Relaxed structures from a DFT study of CHF3 adsorbed on chlorinated rutile TiO2(110), with 2.6 terminal Cl and 2.6 bridging Cl per nm²

They can include metastable forms and reference structures, such as a clean host or a free molecule. Learned potentials proposed many of the starting structures, and made any amorphous part.

A slab (CCl6F3H13O75Ti36), relaxed in r2SCAN+rVV10 with the first 54 atoms held:
134
Lattice="10.9719 0 0 3.3121 10.4601 0 0 0 28" pbc="T T F"
H 0.694 0.504 5
H 3.074 2.247 5
H 5.455 3.991 5
H 7.835 5.734 5
H 10.216 7.477 5
H 12.597 9.221 5
H 6.2 1.511 5.433
O 2.484 1.582 5.391
O 4.865 3.325 5.391
H 8.581 3.255 5.433
H 10.962 4.998 5.433
O 7.245 5.068 5.391
H 2.371 6.741 5.433
O 9.626 6.812 5.391
H 4.751 8.485 5.433
O 12.007 8.555 5.391
H 7.132 10.228 5.433
O 3.415 10.299 5.391
O 6.676 0.872 6.001
O 9.057 2.615 6.001
O 11.438 4.358 6.001
O 2.846 6.102 6.001
O 5.227 7.845 6.001
O 7.608 9.588 6.001
Ti 0 0 7.27
Ti 5.486 0 7.27
O 9.032 0.152 7.27
O 4.321 1.591 7.27
Ti 2.381 1.743 7.27
Ti 7.867 1.743 7.27
O 11.413 1.895 7.27
O 6.701 3.335 7.27
Ti 4.761 3.487 7.27
Ti 10.247 3.487 7.27
O 2.821 3.639 7.27
O 9.082 5.078 7.27
Ti 1.656 5.23 7.27
Ti 7.142 5.23 7.27
O 5.202 5.382 7.27
O 11.463 6.821 7.27
Ti 4.037 6.973 7.27
Ti 9.523 6.973 7.27
O 7.583 7.125 7.27
O 2.871 8.565 7.27
Ti 6.417 8.717 7.27
Ti 11.903 8.717 7.27
O 9.963 8.869 7.27
O 5.252 10.308 7.27
O 6.676 0.872 8.538
O 9.057 2.615 8.538
O 11.438 4.358 8.538
O 2.846 6.102 8.538
O 5.227 7.845 8.538
O 7.608 9.588 8.538
O 0.029 0.002 9.271
O 2.414 1.743 9.302
O 4.762 3.457 9.295
O 7.162 5.218 9.276
O 9.548 6.972 9.286
O 11.911 8.705 9.278
Ti 5.909 4.31 10.444
Ti 13.108 9.576 10.371
O 8.629 0.71 10.534
Ti 1.292 0.926 10.498
O 10.998 2.453 10.54
Ti 9.07 2.624 10.55
O 7.137 2.752 10.543
O 2.417 4.204 10.542
O 9.505 4.49 10.539
O 4.801 5.948 10.527
Ti 2.857 6.096 10.548
Ti 8.362 6.12 10.481
O 11.895 6.248 10.534
O 7.179 7.688 10.531
O 3.297 7.992 10.531
O 9.566 9.438 10.545
Ti 7.611 9.591 10.528
O 5.688 9.732 10.539
Ti 6.696 0.85 10.573
O 4.764 1.009 10.569
Ti 11.464 4.346 10.599
Ti 5.235 7.834 10.643
Ti 10.672 7.782 10.612
Ti 3.599 2.62 10.731
O 2.383 1.723 11.848
O 4.801 3.5 11.835
O 7.167 5.217 11.772
O 9.53 6.96 11.81
O 11.926 8.718 11.811
O 3.312 10.442 11.782
O 11.463 4.366 12.505
O 2.855 6.093 12.497
O 5.229 7.845 12.541
O 7.612 9.572 12.507
O 6.707 0.878 12.578
O 9.064 2.601 12.565
Ti 7.163 5.227 13.542
Ti 11.89 8.725 13.621
Ti 3.325 10.447 13.555
Ti 7.892 1.758 13.685
O 9.052 0.147 13.835
O 11.408 1.863 13.828
O 6.749 3.348 13.845
O 9.079 5.077 13.837
O 5.259 5.397 13.788
Ti 3.947 6.89 13.786
O 7.58 7.087 13.827
O 2.873 8.578 13.847
Ti 6.479 8.747 13.807
O 9.991 8.862 13.844
O 5.22 10.275 13.831
O 4.34 1.603 13.877
O 2.854 3.605 13.874
Ti 10.397 3.58 13.86
O 11.468 6.859 13.873
Ti 8.692 10.407 13.889
Ti 2.37 1.734 14.049
Ti 4.785 3.508 14.026
Ti 1.692 5.238 13.97
Ti 9.532 6.962 14.06
O 11.473 4.371 15.037
O 2.868 6.12 15.022
O 7.587 9.564 14.998
Cl 9.11 2.647 15.643
Cl 6.676 0.797 15.653
Cl 5.269 7.793 15.665
F 12.043 8.812 15.978
Cl 4.896 3.7 16.233
Cl 2.264 1.616 16.253
Cl 9.451 6.947 16.271
F 13.815 10.07 16.276
H 2.816 8.098 16.7
C 13.169 8.992 16.758
F 12.751 9.262 17.974

A slab (CCl6F3H13O75Ti36), relaxed in r2SCAN+rVV10 with the first 54 atoms held:
134
Lattice="10.9719 0 0 3.3121 10.4601 0 0 0 28" pbc="T T F"
H 0.694 0.504 5
H 3.074 2.247 5
H 5.455 3.991 5
H 7.835 5.734 5
H 10.216 7.477 5
H 12.597 9.221 5
H 6.2 1.511 5.433
O 2.484 1.582 5.391
O 4.865 3.325 5.391
H 8.581 3.255 5.433
H 10.962 4.998 5.433
O 7.245 5.068 5.391
H 2.371 6.741 5.433
O 9.626 6.812 5.391
H 4.751 8.485 5.433
O 12.007 8.555 5.391
H 7.132 10.228 5.433
O 3.415 10.299 5.391
O 6.676 0.872 6.001
O 9.057 2.615 6.001
O 11.438 4.358 6.001
O 2.846 6.102 6.001
O 5.227 7.845 6.001
O 7.608 9.588 6.001
Ti 0 0 7.27
Ti 5.486 0 7.27
O 9.032 0.152 7.27
O 4.321 1.591 7.27
Ti 2.381 1.743 7.27
Ti 7.867 1.743 7.27
O 11.413 1.895 7.27
O 6.701 3.335 7.27
Ti 4.761 3.487 7.27
Ti 10.247 3.487 7.27
O 2.821 3.639 7.27
O 9.082 5.078 7.27
Ti 1.656 5.23 7.27
Ti 7.142 5.23 7.27
O 5.202 5.382 7.27
O 11.463 6.821 7.27
Ti 4.037 6.973 7.27
Ti 9.523 6.973 7.27
O 7.583 7.125 7.27
O 2.871 8.565 7.27
Ti 6.417 8.717 7.27
Ti 11.903 8.717 7.27
O 9.963 8.869 7.27
O 5.252 10.308 7.27
O 6.676 0.872 8.538
O 9.057 2.615 8.538
O 11.438 4.358 8.538
O 2.846 6.102 8.538
O 5.227 7.845 8.538
O 7.608 9.588 8.538
O 0.031 0 9.271
O 2.414 1.742 9.302
O 4.764 3.455 9.294
O 7.164 5.216 9.276
O 9.548 6.97 9.285
O 11.914 8.705 9.277
Ti 5.911 4.308 10.444
Ti 13.114 9.574 10.372
O 8.629 0.71 10.53
Ti 1.292 0.925 10.501
O 10.999 2.453 10.538
Ti 9.072 2.622 10.547
O 7.139 2.751 10.545
O 2.417 4.201 10.54
O 9.505 4.488 10.541
O 4.802 5.946 10.525
Ti 8.362 6.119 10.484
O 11.896 6.247 10.534
O 7.182 7.688 10.527
O 3.299 7.992 10.538
O 9.565 9.437 10.542
Ti 7.609 9.591 10.528
O 5.688 9.731 10.542
Ti 6.699 0.847 10.566
O 4.765 1.008 10.572
Ti 11.465 4.346 10.593
Ti 2.86 6.094 10.555
Ti 10.671 7.779 10.607
Ti 3.601 2.619 10.73
Ti 5.238 7.831 10.65
O 2.384 1.722 11.848
O 4.802 3.5 11.835
O 7.169 5.218 11.774
O 9.533 6.959 11.811
O 11.919 8.724 11.808
O 14.278 10.453 11.786
O 11.464 4.364 12.504
O 2.856 6.083 12.495
O 5.245 7.835 12.54
O 7.609 9.563 12.508
O 6.715 0.872 12.578
O 9.068 2.59 12.568
Ti 7.166 5.226 13.545
Ti 11.896 8.723 13.611
Ti 3.328 10.445 13.562
Ti 7.887 1.759 13.682
O 11.412 1.862 13.834
O 6.754 3.343 13.845
O 9.085 5.074 13.843
O 5.266 5.393 13.788
Ti 3.941 6.897 13.796
O 7.586 7.082 13.842
O 2.877 8.567 13.794
Ti 6.474 8.731 13.827
O 9.993 8.859 13.846
O 5.22 10.271 13.829
O 9.05 0.137 13.867
O 4.347 1.599 13.871
O 2.857 3.599 13.871
Ti 10.408 3.578 13.855
O 11.477 6.861 13.884
Ti 8.684 10.395 13.868
Ti 2.38 1.725 14.047
Ti 4.784 3.513 14.024
Ti 1.7 5.233 13.968
Ti 9.542 6.958 14.069
O 11.478 4.365 15.036
O 2.88 6.103 15.016
O 7.59 9.562 14.998
Cl 6.664 0.794 15.659
Cl 9.107 2.654 15.655
Cl 5.247 7.804 15.662
F 12.257 8.79 16.04
F 14.002 10.131 16.108
Cl 4.903 3.699 16.231
Cl 2.291 1.619 16.252
Cl 9.477 6.962 16.28
C 12.904 9.733 16.796
H 8.93 0.117 16.973
F 13.305 9.143 17.899

A slab (CCl6F3H13O75Ti36), relaxed in r2SCAN+rVV10 with the first 54 atoms held:
134
Lattice="10.9719 0 0 3.3121 10.4601 0 0 0 28" pbc="T T F"
H 0.694 0.504 5
H 3.074 2.247 5
H 5.455 3.991 5
H 7.835 5.734 5
H 10.216 7.477 5
H 12.597 9.221 5
H 6.2 1.511 5.433
O 2.484 1.582 5.391
O 4.865 3.325 5.391
H 8.581 3.255 5.433
H 10.962 4.998 5.433
O 7.245 5.068 5.391
H 2.371 6.741 5.433
O 9.626 6.812 5.391
H 4.751 8.485 5.433
O 12.007 8.555 5.391
H 7.132 10.228 5.433
O 3.415 10.299 5.391
O 6.676 0.872 6.001
O 9.057 2.615 6.001
O 11.438 4.358 6.001
O 2.846 6.102 6.001
O 5.227 7.845 6.001
O 7.608 9.588 6.001
Ti 0 0 7.27
Ti 5.486 0 7.27
O 9.032 0.152 7.27
O 4.321 1.591 7.27
Ti 2.381 1.743 7.27
Ti 7.867 1.743 7.27
O 11.413 1.895 7.27
O 6.701 3.335 7.27
Ti 4.761 3.487 7.27
Ti 10.247 3.487 7.27
O 2.821 3.639 7.27
O 9.082 5.078 7.27
Ti 1.656 5.23 7.27
Ti 7.142 5.23 7.27
O 5.202 5.382 7.27
O 11.463 6.821 7.27
Ti 4.037 6.973 7.27
Ti 9.523 6.973 7.27
O 7.583 7.125 7.27
O 2.871 8.565 7.27
Ti 6.417 8.717 7.27
Ti 11.903 8.717 7.27
O 9.963 8.869 7.27
O 5.252 10.308 7.27
O 6.676 0.872 8.538
O 9.057 2.615 8.538
O 11.438 4.358 8.538
O 2.846 6.102 8.538
O 5.227 7.845 8.538
O 7.608 9.588 8.538
O 0.027 0 9.269
O 2.416 1.745 9.299
O 4.762 3.457 9.294
O 7.164 5.219 9.275
O 9.549 6.973 9.29
O 11.907 8.703 9.281
Ti 5.907 4.308 10.445
Ti 13.107 9.572 10.371
O 8.628 0.71 10.532
Ti 1.294 0.925 10.489
O 10.999 2.453 10.537
O 7.138 2.752 10.543
O 2.417 4.204 10.544
O 9.504 4.49 10.54
O 4.801 5.947 10.525
Ti 8.36 6.118 10.475
O 11.895 6.248 10.535
O 7.181 7.688 10.533
O 3.297 7.993 10.53
O 9.567 9.438 10.547
Ti 7.611 9.591 10.53
O 5.687 9.732 10.538
Ti 6.696 0.851 10.572
O 4.765 1.01 10.57
Ti 9.071 2.621 10.551
Ti 11.463 4.346 10.592
Ti 2.859 6.096 10.555
Ti 5.235 7.833 10.648
Ti 10.676 7.785 10.62
Ti 3.6 2.621 10.731
O 2.382 1.722 11.843
O 4.802 3.5 11.835
O 7.163 5.216 11.77
O 9.533 6.958 11.818
O 11.929 8.72 11.825
O 3.307 10.445 11.772
O 11.462 4.366 12.501
O 2.857 6.105 12.499
O 5.225 7.842 12.54
O 7.611 9.574 12.504
O 6.715 0.876 12.58
O 9.064 2.593 12.566
Ti 7.156 5.229 13.539
Ti 3.326 10.456 13.538
Ti 11.892 8.728 13.642
Ti 7.889 1.758 13.692
O 11.41 1.867 13.819
O 6.748 3.348 13.849
O 9.077 5.072 13.825
O 5.256 5.396 13.794
Ti 3.938 6.909 13.814
O 7.578 7.087 13.809
Ti 6.477 8.739 13.807
O 9.988 8.861 13.837
O 5.219 10.278 13.818
O 9.063 0.148 13.867
O 4.339 1.603 13.874
O 2.853 3.603 13.867
Ti 10.395 3.582 13.858
Ti 1.702 5.222 13.949
O 11.47 6.861 13.887
O 2.881 8.59 13.86
Ti 8.689 10.406 13.886
Ti 2.374 1.723 14.043
Ti 4.786 3.513 14.03
Ti 9.533 6.959 14.025
O 11.474 4.378 15.031
O 2.861 6.108 15.023
O 7.586 9.562 14.994
Cl 9.117 2.647 15.647
Cl 6.67 0.8 15.652
Cl 5.269 7.804 15.654
F 11.995 8.829 15.971
Cl 2.248 1.604 16.247
Cl 4.883 3.694 16.237
Cl 9.399 6.924 16.25
H 12.237 6.992 16.798
C 12.383 8.039 17.056
F 2.679 8.333 17.293
F 11.643 8.428 18.076
